Relaxed structures from a DFT study of Al substituting for Ir at the Σ5 (310)[001] symmetric tilt grain boundary in CsCl-type IrAl

They can include metastable forms and reference structures, such as a clean host or a free molecule. Learned potentials proposed many of the starting structures, and made any amorphous part.

A periodic cell (79 Al and 77 Ir atoms), relaxed in r2SCAN with the first 24 atoms held:
156
Lattice="8.9808 0 0 0 9.4666 0 0 0 25.6128" pbc="T T T"
Al 1.497 4.186 0
Al 4.49 4.186 0
Al 7.484 4.186 0
Ir 0 9.082 0
Ir 2.994 9.082 0
Ir 5.987 9.082 0
Al 1.497 1.358 1.299
Al 4.49 1.358 1.299
Al 7.484 1.358 1.299
Ir 0 6.044 1.29
Ir 2.994 6.044 1.29
Ir 5.987 6.044 1.29
Al 1.497 7.976 1.957
Al 4.49 7.976 1.957
Al 7.484 7.976 1.957
Al 1.497 7.976 23.656
Al 4.49 7.976 23.656
Al 7.484 7.976 23.656
Al 1.497 1.358 24.313
Al 4.49 1.358 24.313
Al 7.484 1.358 24.313
Ir 0 6.044 24.323
Ir 2.994 6.044 24.323
Ir 5.987 6.044 24.323
Ir 0.002 3.259 2.097
Ir 2.995 3.259 2.092
Ir 5.989 3.258 2.092
Ir 0 0.389 3.085
Ir 2.993 0.391 3.085
Ir 5.988 0.391 3.085
Al 1.497 5.173 3.082
Al 4.491 5.173 3.081
Al 7.484 5.173 3.082
Al 1.497 2.353 3.996
Al 4.491 2.353 3.996
Al 7.485 2.353 3.996
Ir 0 7.083 4.05
Ir 2.992 7.084 4.043
Ir 5.989 7.084 4.044
Ir 0 4.233 5.001
Ir 2.993 4.233 4.991
Ir 5.988 4.233 4.992
Al 1.497 8.948 4.984
Al 4.49 8.949 4.981
Al 7.484 8.948 4.983
Ir 0 1.403 5.921
Ir 2.99 1.4 5.908
Ir 5.991 1.399 5.907
Al 1.499 6.148 5.909
Al 7.481 6.149 5.909
Al 4.491 6.153 5.897
Al 1.493 3.29 6.892
Al 4.491 3.29 6.882
Al 7.488 3.29 6.893
Ir 0 8.043 6.903
Ir 2.993 8.039 6.893
Ir 5.988 8.039 6.893
Al 1.493 0.495 7.821
Al 4.49 0.488 7.811
Al 7.489 0.496 7.821
Ir 0 5.21 7.809
Ir 3.006 5.21 7.8
Ir 5.975 5.21 7.801
Ir 2.993 2.356 8.759
Ir 5.989 2.356 8.759
Al 1.497 7.09 8.809
Al 4.49 7.073 8.809
Al 7.483 7.09 8.809
Ir 0.001 2.389 8.869
Al 1.542 4.314 9.655
Al 7.439 4.312 9.658
Ir 0 9.05 9.723
Ir 3.003 9.031 9.704
Ir 5.978 9.031 9.704
Al 4.489 4.255 9.759
Ir 8.978 6.099 10.721
Ir 2.989 6.184 10.74
Ir 5.987 6.184 10.74
Al 1.554 1.39 10.809
Al 7.428 1.392 10.81
Al 4.49 1.495 10.861
Ir 2.892 3.392 11.506
Ir 6.085 3.391 11.505
Al 1.494 8.09 11.513
Al 4.491 8.116 11.518
Al 7.487 8.089 11.512
Al 0.004 3.471 11.634
Ir 0.003 0.397 12.785
Ir 2.996 0.418 12.815
Ir 5.991 0.416 12.815
Al 4.493 5.295 12.83
Al 1.526 5.397 12.885
Al 7.459 5.395 12.884
Ir 0.002 3.464 14.039
Ir 2.98 3.456 14.081
Ir 6.005 3.456 14.081
Al 4.492 8.149 14.122
Al 1.514 8.15 14.119
Al 7.472 8.15 14.119
Al 1.49 1.509 14.754
Al 4.493 1.525 14.762
Al 7.494 1.509 14.754
Ir 3.003 6.24 14.923
Ir 5.983 6.24 14.923
Ir 0.002 6.253 14.922
Al 1.494 4.319 15.89
Al 4.493 4.309 15.891
Al 7.491 4.319 15.891
Ir 0.002 9.097 15.896
Ir 2.997 9.101 15.909
Ir 5.988 9.1 15.909
Ir 0.002 2.395 16.838
Al 1.5 7.134 16.823
Al 4.492 7.136 16.828
Al 7.484 7.135 16.823
Ir 2.994 2.403 16.851
Ir 5.991 2.402 16.851
Al 1.498 0.531 17.798
Al 4.492 0.535 17.801
Al 7.486 0.531 17.798
Ir 0.002 5.24 17.801
Ir 2.996 5.243 17.804
Ir 5.989 5.243 17.804
Al 1.497 3.326 18.721
Al 4.492 3.326 18.723
Al 7.486 3.326 18.721
Ir 0.001 8.075 18.722
Ir 2.994 8.076 18.724
Ir 5.989 8.076 18.724
Ir 0.001 1.427 19.709
Ir 2.993 1.427 19.71
Ir 5.99 1.427 19.71
Al 1.498 6.171 19.701
Al 4.491 6.171 19.701
Al 7.485 6.171 19.701
Ir 0 4.255 20.618
Ir 2.994 4.254 20.62
Ir 5.988 4.255 20.619
Al 1.497 8.971 20.634
Al 4.491 8.971 20.634
Al 7.485 8.971 20.634
Al 1.497 2.371 21.618
Al 4.491 2.371 21.618
Al 7.485 2.371 21.618
Ir 0.001 7.098 21.568
Ir 2.994 7.099 21.567
Ir 5.988 7.099 21.567
Ir 0 0.4 22.53
Ir 2.993 0.4 22.531
Ir 5.987 0.4 22.531
Al 1.498 5.183 22.528
Al 4.491 5.184 22.528
Al 7.484 5.183 22.528
Ir 0 3.264 23.522
Ir 2.994 3.263 23.522
Ir 5.988 3.264 23.522

A periodic cell (79 Al and 77 Ir atoms), relaxed in r2SCAN with the first 24 atoms held:
156
Lattice="8.9808 0 0 0 9.4666 0 0 0 25.6128" pbc="T T T"
Al 1.497 4.186 0
Al 4.49 4.186 0
Al 7.484 4.186 0
Ir 0 9.082 0
Ir 2.994 9.082 0
Ir 5.987 9.082 0
Al 1.497 1.358 1.299
Al 4.49 1.358 1.299
Al 7.484 1.358 1.299
Ir 0 6.044 1.29
Ir 2.994 6.044 1.29
Ir 5.987 6.044 1.29
Al 1.497 7.976 1.957
Al 4.49 7.976 1.957
Al 7.484 7.976 1.957
Al 1.497 7.976 23.656
Al 4.49 7.976 23.656
Al 7.484 7.976 23.656
Al 1.497 1.358 24.313
Al 4.49 1.358 24.313
Al 7.484 1.358 24.313
Ir 0 6.044 24.323
Ir 2.994 6.044 24.323
Ir 5.987 6.044 24.323
Ir 0.001 3.261 2.082
Ir 2.995 3.261 2.083
Ir 5.989 3.261 2.083
Ir 0 0.394 3.07
Ir 2.994 0.392 3.07
Ir 5.987 0.392 3.07
Al 1.496 5.179 3.074
Al 4.491 5.179 3.074
Al 7.485 5.179 3.074
Al 1.497 2.362 3.98
Al 4.491 2.362 3.98
Al 7.485 2.362 3.98
Ir 0 7.088 4.028
Ir 2.994 7.089 4.035
Ir 5.987 7.089 4.034
Ir 0 4.246 4.977
Ir 2.994 4.246 4.973
Ir 5.988 4.246 4.973
Al 1.496 8.952 4.966
Al 4.491 8.953 4.969
Al 7.486 8.952 4.966
Ir 0 1.412 5.875
Ir 2.994 1.41 5.876
Ir 5.987 1.41 5.876
Al 1.496 6.158 5.9
Al 4.491 6.158 5.901
Al 7.485 6.158 5.899
Al 1.502 3.315 6.859
Al 4.491 3.319 6.852
Al 7.481 3.315 6.859
Ir 0.001 8.043 6.857
Ir 2.995 8.049 6.872
Ir 5.988 8.049 6.872
Al 1.494 0.501 7.779
Al 4.491 0.507 7.78
Al 7.489 0.501 7.778
Ir 0.001 5.225 7.803
Ir 2.993 5.222 7.794
Ir 5.989 5.222 7.795
Ir 0.001 2.391 8.7
Ir 3.004 2.385 8.713
Ir 5.979 2.385 8.713
Al 1.488 7.103 8.797
Al 4.491 7.093 8.789
Al 7.494 7.103 8.798
Al 1.498 4.322 9.717
Al 4.491 4.288 9.72
Al 7.485 4.322 9.717
Ir 0.001 9.066 9.661
Ir 3.01 9.063 9.665
Ir 5.973 9.063 9.663
Al 1.543 1.493 10.66
Al 7.44 1.494 10.657
Ir 3.007 6.208 10.706
Ir 5.974 6.208 10.706
Al 4.492 1.483 10.835
Ir 0 6.264 10.778
Ir 0.001 3.357 11.449
Ir 2.989 3.403 11.506
Ir 5.994 3.404 11.506
Al 1.531 8.146 11.476
Al 7.452 8.148 11.476
Al 4.493 8.153 11.504
Ir 2.823 0.446 12.807
Ir 6.169 0.452 12.81
Al 8.977 1.203 12.808
Al 1.458 5.22 12.807
Al 7.527 5.22 12.807
Al 4.492 5.272 12.808
Ir 2.989 3.408 14.109
Ir 5.995 3.409 14.109
Al 1.531 8.147 14.139
Al 7.453 8.148 14.139
Al 4.492 8.154 14.11
Ir 0.001 3.361 14.165
Al 4.493 1.486 14.777
Ir 0.001 6.266 14.837
Ir 3.007 6.211 14.91
Ir 5.975 6.212 14.909
Al 1.544 1.496 14.954
Al 7.439 1.497 14.957
Al 1.498 4.324 15.898
Al 4.492 4.292 15.896
Al 7.486 4.325 15.898
Ir 3.01 9.067 15.949
Ir 0.002 9.07 15.952
Ir 5.973 9.066 15.95
Al 1.488 7.105 16.817
Al 4.491 7.095 16.825
Al 7.495 7.105 16.816
Ir 0.002 2.393 16.914
Ir 3.004 2.388 16.901
Ir 5.979 2.389 16.901
Al 1.494 0.503 17.835
Al 4.492 0.509 17.834
Al 7.489 0.503 17.835
Ir 0.001 5.227 17.812
Ir 2.994 5.224 17.82
Ir 5.99 5.225 17.82
Ir 2.995 8.051 18.741
Ir 5.988 8.051 18.741
Al 1.502 3.318 18.755
Al 4.491 3.321 18.762
Al 7.481 3.317 18.755
Ir 0.001 8.044 18.756
Ir 0.001 1.413 19.738
Ir 2.994 1.411 19.738
Ir 5.988 1.411 19.738
Al 1.497 6.159 19.714
Al 4.491 6.159 19.713
Al 7.486 6.159 19.714
Ir 0 4.246 20.637
Ir 2.993 4.247 20.641
Ir 5.988 4.247 20.64
Al 1.495 8.953 20.647
Al 4.491 8.954 20.644
Al 7.486 8.953 20.647
Al 1.497 2.363 21.633
Al 4.491 2.363 21.633
Al 7.485 2.363 21.633
Ir 0 7.088 21.585
Ir 2.994 7.089 21.578
Ir 5.987 7.089 21.578
Ir 0 0.394 22.542
Ir 2.994 0.391 22.542
Ir 5.987 0.391 22.543
Al 1.496 5.179 22.539
Al 4.491 5.179 22.539
Al 7.485 5.179 22.539
Ir 0.001 3.261 23.531
Ir 2.994 3.26 23.531
Ir 5.989 3.26 23.53

A periodic cell (79 Al and 77 Ir atoms), relaxed in r2SCAN with the first 24 atoms held:
156
Lattice="8.9808 0 0 0 9.4666 0 0 0 25.6128" pbc="T T T"
Al 1.497 4.186 0
Al 4.49 4.186 0
Al 7.484 4.186 0
Ir 0 9.082 0
Ir 2.994 9.082 0
Ir 5.987 9.082 0
Al 1.497 1.358 1.299
Al 4.49 1.358 1.299
Al 7.484 1.358 1.299
Ir 0 6.044 1.29
Ir 2.994 6.044 1.29
Ir 5.987 6.044 1.29
Al 1.497 7.976 1.957
Al 4.49 7.976 1.957
Al 7.484 7.976 1.957
Al 1.497 7.976 23.656
Al 4.49 7.976 23.656
Al 7.484 7.976 23.656
Al 1.497 1.358 24.313
Al 4.49 1.358 24.313
Al 7.484 1.358 24.313
Ir 0 6.044 24.323
Ir 2.994 6.044 24.323
Ir 5.987 6.044 24.323
Ir 0.002 3.265 2.092
Ir 2.995 3.266 2.095
Ir 5.991 3.266 2.096
Ir 0 0.403 3.083
Ir 2.993 0.402 3.079
Ir 5.988 0.402 3.079
Al 1.497 5.185 3.084
Al 4.491 5.185 3.084
Al 7.485 5.185 3.084
Al 1.497 2.371 3.995
Al 4.491 2.372 3.995
Al 7.486 2.371 3.995
Ir 0 7.101 4.048
Ir 2.992 7.099 4.042
Ir 5.989 7.099 4.042
Ir 0.001 4.26 5.006
Ir 2.992 4.26 4.999
Ir 5.99 4.26 4.999
Al 1.498 8.973 4.976
Al 4.491 8.973 4.968
Al 7.483 8.973 4.976
Ir 0 1.432 5.908
Ir 2.993 1.426 5.897
Ir 5.988 1.426 5.898
Al 1.493 6.173 5.916
Al 4.491 6.176 5.903
Al 7.489 6.173 5.916
Al 1.498 3.33 6.889
Al 4.491 3.324 6.885
Al 7.484 3.33 6.889
Ir 0.001 8.084 6.888
Ir 2.999 8.073 6.878
Ir 5.983 8.072 6.878
Al 1.495 0.531 7.816
Al 4.491 0.512 7.796
Al 7.487 0.531 7.816
Ir 3.006 5.251 7.814
Ir 5.976 5.251 7.814
Ir 0 5.282 7.872
Ir 3.009 2.378 8.749
Ir 5.973 2.379 8.749
Ir 0 2.406 8.762
Al 4.491 7.123 8.831
Al 1.514 7.173 8.769
Al 7.467 7.172 8.77
Al 1.567 4.238 9.652
Al 7.415 4.239 9.652
Al 4.491 4.332 9.735
Ir 0.001 9.088 9.728
Ir 3.002 9.097 9.702
Ir 5.98 9.098 9.701
Al 0.001 6.056 10.745
Ir 2.877 6.24 10.704
Ir 6.101 6.24 10.705
Al 1.481 1.52 10.894
Al 4.491 1.492 10.884
Al 7.502 1.52 10.895
Ir 2.995 3.441 11.509
Ir 5.986 3.44 11.509
Ir 0.001 3.594 11.474
Al 4.492 8.111 11.504
Al 1.552 8.212 11.51
Al 7.43 8.211 11.51
Al 4.493 5.266 12.825
Ir 0.002 0.332 12.859
Ir 3.006 0.41 12.871
Ir 5.979 0.411 12.871
Al 1.588 5.205 12.93
Al 7.396 5.204 12.929
Ir 0.002 3.366 14.1
Ir 3.01 3.379 14.125
Ir 5.974 3.378 14.125
Al 1.514 8.057 14.1
Al 4.492 8.081 14.106
Al 7.47 8.058 14.1
Al 4.492 1.449 14.816
Al 1.497 1.455 14.786
Al 7.487 1.455 14.786
Ir 0.002 6.163 14.885
Ir 3.01 6.175 14.937
Ir 5.974 6.175 14.937
Al 1.498 4.253 15.896
Al 4.492 4.255 15.921
Al 7.486 4.253 15.896
Ir 0.002 9.032 15.891
Ir 2.994 9.035 15.908
Ir 5.99 9.035 15.908
Al 1.495 7.079 16.813
Al 4.492 7.085 16.834
Al 7.488 7.079 16.813
Ir 0.001 2.346 16.864
Ir 2.994 2.346 16.875
Ir 5.99 2.346 16.876
Al 1.496 0.481 17.798
Al 4.492 0.482 17.805
Al 7.487 0.481 17.798
Ir 0.001 5.201 17.795
Ir 2.992 5.198 17.815
Ir 5.991 5.198 17.816
Al 1.497 3.287 18.733
Al 4.491 3.287 18.738
Al 7.486 3.287 18.733
Ir 0.001 8.036 18.718
Ir 2.992 8.036 18.723
Ir 5.99 8.036 18.723
Ir 0.001 1.392 19.714
Ir 2.993 1.391 19.718
Ir 5.989 1.391 19.719
Al 1.497 6.14 19.703
Al 4.491 6.14 19.706
Al 7.486 6.14 19.703
Ir 0 4.231 20.62
Ir 2.993 4.229 20.628
Ir 5.988 4.228 20.628
Al 1.497 8.943 20.635
Al 4.491 8.942 20.636
Al 7.485 8.943 20.635
Al 4.491 2.349 21.621
Al 1.497 2.35 21.62
Al 7.484 2.35 21.62
Ir 0 7.079 21.566
Ir 2.993 7.079 21.567
Ir 5.988 7.079 21.567
Ir 0 0.387 22.532
Ir 2.993 0.386 22.534
Ir 5.987 0.385 22.535
Al 1.497 5.171 22.533
Al 4.491 5.172 22.533
Al 7.484 5.171 22.533
Ir 0 3.257 23.521
Ir 2.994 3.257 23.523
Ir 5.987 3.257 23.523

A periodic cell (79 Al and 77 Ir atoms), relaxed in r2SCAN with the first 24 atoms held:
156
Lattice="8.9808 0 0 0 9.4666 0 0 0 25.6128" pbc="T T T"
Al 1.497 4.186 0
Al 4.49 4.186 0
Al 7.484 4.186 0
Ir 0 9.082 0
Ir 2.994 9.082 0
Ir 5.987 9.082 0
Al 1.497 1.358 1.299
Al 4.49 1.358 1.299
Al 7.484 1.358 1.299
Ir 0 6.044 1.29
Ir 2.994 6.044 1.29
Ir 5.987 6.044 1.29
Al 1.497 7.976 1.957
Al 4.49 7.976 1.957
Al 7.484 7.976 1.957
Al 1.497 7.976 23.656
Al 4.49 7.976 23.656
Al 7.484 7.976 23.656
Al 1.497 1.358 24.313
Al 4.49 1.358 24.313
Al 7.484 1.358 24.313
Ir 0 6.044 24.323
Ir 2.994 6.044 24.323
Ir 5.987 6.044 24.323
Ir 0.001 3.263 2.091
Ir 2.993 3.263 2.086
Ir 5.99 3.263 2.086
Ir 0 0.396 3.085
Ir 2.993 0.394 3.078
Ir 5.988 0.394 3.078
Al 1.497 5.178 3.084
Al 4.491 5.178 3.084
Al 7.485 5.178 3.084
Al 1.497 2.365 3.991
Al 4.491 2.371 3.977
Al 7.485 2.364 3.99
Ir 2.993 7.088 4.047
Ir 5.988 7.088 4.047
Ir 0 7.091 4.053
Ir 0 4.245 4.997
Ir 2.992 4.243 4.992
Ir 5.99 4.243 4.992
Al 1.494 8.951 4.982
Al 4.491 8.95 4.976
Al 7.488 8.951 4.982
Ir 0 1.417 5.897
Ir 3.008 1.416 5.882
Ir 5.974 1.416 5.882
Al 1.491 6.162 5.918
Al 4.491 6.151 5.91
Al 7.49 6.162 5.918
Al 1.49 3.306 6.9
Al 4.491 3.303 6.889
Al 7.492 3.306 6.901
Ir 3.003 8.047 6.892
Ir 5.979 8.047 6.892
Ir 0.001 8.084 6.959
Al 1.568 0.533 7.739
Al 7.414 0.533 7.739
Al 4.491 0.499 7.84
Ir 0 5.21 7.815
Ir 2.999 5.213 7.811
Ir 5.983 5.213 7.811
Ir 0.001 2.273 8.789
Ir 2.997 2.378 8.765
Ir 5.985 2.378 8.765
Al 1.524 7.065 8.798
Al 4.491 7.12 8.821
Al 7.458 7.066 8.799
Al 0.002 9.147 9.601
Al 1.49 4.281 9.726
Al 4.491 4.309 9.722
Al 7.492 4.281 9.726
Ir 2.923 9.074 9.724
Ir 6.058 9.074 9.725
Ir 0 6.225 10.699
Ir 2.989 6.224 10.729
Ir 5.991 6.225 10.729
Al 1.541 1.513 10.918
Al 4.492 1.488 10.859
Al 7.441 1.513 10.919
Ir 0.001 3.411 11.517
Ir 3.007 3.448 11.525
Ir 5.975 3.448 11.524
Al 1.471 8.119 11.532
Al 4.491 8.149 11.494
Al 7.512 8.119 11.531
Ir 0.003 0.41 12.836
Ir 3.003 0.407 12.845
Ir 5.984 0.407 12.847
Al 1.489 5.274 12.814
Al 4.492 5.293 12.824
Al 7.496 5.273 12.814
Ir 0.001 3.421 14.108
Ir 2.995 3.429 14.108
Ir 5.989 3.428 14.108
Al 1.493 8.123 14.126
Al 4.492 8.114 14.112
Al 7.49 8.123 14.126
Al 1.5 1.496 14.788
Al 4.492 1.495 14.781
Al 7.483 1.496 14.789
Ir 0 6.211 14.902
Ir 2.994 6.212 14.906
Ir 5.987 6.211 14.906
Al 1.497 4.295 15.9
Al 4.491 4.293 15.9
Al 7.486 4.295 15.9
Ir 0.001 9.076 15.915
Ir 2.997 9.074 15.906
Ir 5.987 9.074 15.906
Al 1.495 7.109 16.813
Al 4.491 7.107 16.81
Al 7.487 7.109 16.813
Ir 0.001 2.384 16.87
Ir 2.994 2.38 16.867
Ir 5.989 2.38 16.867
Al 1.498 0.513 17.804
Al 4.491 0.513 17.802
Al 7.485 0.513 17.804
Ir 0.001 5.227 17.808
Ir 2.994 5.226 17.808
Ir 5.989 5.227 17.808
Al 1.498 3.312 18.733
Al 4.491 3.312 18.732
Al 7.484 3.312 18.733
Ir 0.001 8.059 18.721
Ir 2.995 8.059 18.718
Ir 5.987 8.059 18.717
Ir 0 1.413 19.718
Ir 2.994 1.412 19.718
Ir 5.987 1.412 19.718
Al 1.497 6.161 19.702
Al 4.491 6.16 19.701
Al 7.485 6.161 19.702
Ir 0 4.245 20.625
Ir 2.994 4.245 20.625
Ir 5.987 4.245 20.625
Al 1.497 8.958 20.633
Al 4.491 8.958 20.632
Al 7.484 8.958 20.633
Al 1.497 2.363 21.621
Al 4.491 2.363 21.621
Al 7.484 2.363 21.621
Ir 0 7.092 21.567
Ir 2.994 7.091 21.566
Ir 5.987 7.091 21.566
Ir 0 0.395 22.533
Ir 2.994 0.393 22.533
Ir 5.987 0.393 22.534
Al 1.497 5.18 22.531
Al 4.491 5.179 22.53
Al 7.484 5.179 22.531
Ir 0.001 3.261 23.524
Ir 2.994 3.261 23.524
Ir 5.988 3.261 23.524

A periodic cell (78 Al and 78 Ir atoms), relaxed in r2SCAN with the first 24 atoms held:
156
Lattice="8.9808 0 0 0 9.4666 0 0 0 25.6128" pbc="T T T"
Al 1.497 4.186 0
Al 4.49 4.186 0
Al 7.484 4.186 0
Ir 0 9.082 0
Ir 2.994 9.082 0
Ir 5.987 9.082 0
Al 1.497 1.358 1.299
Al 4.49 1.358 1.299
Al 7.484 1.358 1.299
Ir 0 6.044 1.29
Ir 2.994 6.044 1.29
Ir 5.987 6.044 1.29
Al 1.497 7.976 1.957
Al 4.49 7.976 1.957
Al 7.484 7.976 1.957
Al 1.497 7.976 23.656
Al 4.49 7.976 23.656
Al 7.484 7.976 23.656
Al 1.497 1.358 24.313
Al 4.49 1.358 24.313
Al 7.484 1.358 24.313
Ir 0 6.044 24.323
Ir 2.994 6.044 24.323
Ir 5.987 6.044 24.323
Ir 0.001 3.262 2.091
Ir 2.995 3.262 2.092
Ir 5.988 3.262 2.091
Ir 0.001 0.394 3.082
Ir 2.994 0.394 3.082
Ir 5.988 0.393 3.082
Al 1.497 5.179 3.085
Al 4.491 5.179 3.085
Al 7.484 5.179 3.085
Al 1.498 2.36 3.996
Al 4.491 2.36 3.996
Al 7.485 2.36 3.996
Ir 0 7.09 4.05
Ir 2.994 7.09 4.05
Ir 5.987 7.09 4.05
Ir 0 4.243 4.994
Ir 2.994 4.243 4.994
Ir 5.988 4.243 4.994
Al 1.497 8.956 4.985
Al 4.491 8.956 4.985
Al 7.484 8.956 4.985
Ir 0 1.408 5.902
Ir 2.994 1.408 5.902
Ir 5.988 1.408 5.902
Al 1.497 6.158 5.917
Al 4.491 6.158 5.917
Al 7.485 6.158 5.917
Al 1.498 3.306 6.889
Al 4.491 3.307 6.889
Al 7.485 3.306 6.889
Ir 0.001 8.056 6.903
Ir 2.994 8.056 6.903
Ir 5.988 8.056 6.903
Al 1.498 0.508 7.82
Al 4.491 0.508 7.82
Al 7.485 0.508 7.82
Ir 0.001 5.222 7.813
Ir 2.994 5.222 7.813
Ir 5.988 5.222 7.813
Ir 0.001 2.375 8.755
Ir 2.994 2.375 8.756
Ir 5.988 2.375 8.756
Al 1.497 7.104 8.811
Al 4.491 7.104 8.811
Al 7.485 7.104 8.811
Al 1.498 4.287 9.722
Al 4.491 4.287 9.722
Al 7.485 4.287 9.722
Ir 0.001 9.071 9.723
Ir 2.994 9.071 9.723
Ir 5.988 9.071 9.723
Ir 0 6.205 10.717
Ir 2.993 6.205 10.717
Ir 5.987 6.205 10.717
Al 1.498 1.488 10.848
Al 4.492 1.488 10.848
Al 7.485 1.488 10.848
Ir 0.001 3.419 11.515
Ir 2.995 3.419 11.515
Ir 5.988 3.419 11.515
Al 1.498 8.111 11.507
Al 4.492 8.111 11.507
Al 7.485 8.111 11.507
Ir 0.003 0.39 12.806
Ir 2.997 0.39 12.806
Ir 5.99 0.39 12.806
Al 1.499 5.27 12.807
Al 4.493 5.27 12.807
Al 7.486 5.27 12.807
Ir 0.001 3.424 14.1
Ir 2.995 3.424 14.1
Ir 5.988 3.424 14.1
Al 1.498 8.114 14.107
Al 4.492 8.114 14.107
Al 7.485 8.114 14.107
Al 1.498 1.492 14.763
Al 4.492 1.492 14.763
Al 7.486 1.491 14.763
Ir 0.001 6.21 14.898
Ir 2.994 6.21 14.898
Ir 5.988 6.21 14.898
Al 1.498 4.292 15.894
Al 4.491 4.292 15.893
Al 7.485 4.292 15.894
Ir 0.001 9.076 15.891
Ir 2.995 9.076 15.891
Ir 5.989 9.076 15.891
Al 1.498 7.107 16.802
Al 4.491 7.107 16.802
Al 7.485 7.107 16.802
Ir 0.001 2.379 16.858
Ir 2.995 2.379 16.858
Ir 5.988 2.379 16.858
Al 1.498 0.512 17.793
Al 4.491 0.512 17.793
Al 7.485 0.512 17.793
Ir 0.001 5.225 17.802
Ir 2.995 5.225 17.802
Ir 5.989 5.225 17.802
Al 1.498 3.31 18.724
Al 4.491 3.31 18.724
Al 7.485 3.31 18.724
Ir 0.001 8.059 18.71
Ir 2.994 8.059 18.71
Ir 5.988 8.059 18.71
Ir 0.001 1.411 19.711
Ir 2.994 1.411 19.711
Ir 5.988 1.411 19.711
Al 1.497 6.159 19.696
Al 4.491 6.159 19.696
Al 7.485 6.159 19.696
Ir 0 4.244 20.62
Ir 2.994 4.244 20.62
Ir 5.987 4.244 20.62
Al 1.497 8.958 20.628
Al 4.491 8.958 20.628
Al 7.484 8.958 20.628
Al 1.497 2.362 21.617
Al 4.491 2.362 21.617
Al 7.485 2.362 21.617
Ir 0 7.091 21.563
Ir 2.994 7.091 21.563
Ir 5.987 7.091 21.563
Ir 0 0.393 22.531
Ir 2.994 0.393 22.53
Ir 5.987 0.393 22.531
Al 1.497 5.179 22.528
Al 4.491 5.179 22.527
Al 7.484 5.179 22.528
Ir 0.001 3.261 23.521
Ir 2.994 3.261 23.521
Ir 5.988 3.261 23.521
